Cubic RbKPo from first principles

RbKPo was modelled from K2Po (Fm-3m; itself a constructed crystal) by replacing 50% of the K by Rb in an ordered pattern.

Structure relaxed by r2SCAN in our DFT code. Also run on that structure: the hybrid HSE06 (PySCF). Relaxed separately: PBEsol (our DFT code) and r2SCAN+D3(BJ)-ATM+SOC (our DFT code).

Computing times, on virtual CPUs of a shared AMD EPYC server
Method | k-points | One run
r2SCAN (our DFT code) | 6×6×6 | 33 s on 1 CPU
PBEsol (our DFT code) | 6×6×6 | 19 s on 1 CPU
r2SCAN+D3(BJ)-ATM+SOC (our DFT code) | 6×6×6 | 54 s on 1 CPU
HLE17 (VASP) | 6×6×6 | not given
sX-LDA (VASP) | 3×3×3 | not given
HSE06 (PySCF) | 3×3×3 | not given
RPA@r2SCAN (VASP) | n/a | not given
One run is the wall time to compute the 3-atom cell from scratch, at fixed geometry with those k-points, plus any analysis of its bands, orbitals and charges, which differs between methods. The RPA's time for a cell covers about twenty starts of its program, on the primitive cell and several k-meshes, which count as one run.

Spin-orbit coupling splits the 6p bands of Po by 2 eV or more, so the gaps, masses and densities of states of a method without it are rough.

The crystal is cubic (F-43m). Its primitive cell in extended XYZ format, in Å:
3
Lattice="0 4.281 4.281 4.281 0 4.281 4.281 4.281 0" pbc="T T T"
Rb 2.141 2.141 2.141
K 6.422 6.422 6.422
Po 0 0 0

At 0 K, r2SCAN finds no imaginary vibration at the zone centre. The RPA's numerical error is about 5 meV per atom in a crystal with a clear gap and 15 in one without, or at times three times that, so it doesn't resolve smaller differences. In RPA@r2SCAN (VASP), at the r2SCAN geometry, this crystal's formation energy from the elements is −1.086 eV/atom.

Property | r2SCAN | HSE06 | PBEsol | r2SCAN+D3(BJ)-ATM+SOC
Band gap (eV) | 1.95 | 2.17 | 1.54 | 1.43
Formation energy (eV/atom) | −1.084 | n/a | −0.860 | −1.008
Volume per atom (Å³) | 52.31 | n/a | 50.40 | 51.28
Mean static permittivity | 5.9 | n/a | 6.4 | n/a
Bulk modulus (GPa) | n/a | n/a | 12 | n/a
Harmonic-mean electron mass (m_e) | 0.274 | n/a | 0.249 | 0.256
Long-wavelength refractive index | 1.88 | n/a | 1.98 | n/a
Shear modulus (GPa) | n/a | n/a | 5 | n/a

In r2SCAN the gap is indirect; the valence edge is mainly Po p. The machine-learned potential PET-MAD-S 1.6+D3(BJ) has no result, as it shrinks the cell's volume by over 3%, and such a cell with this element isn't given.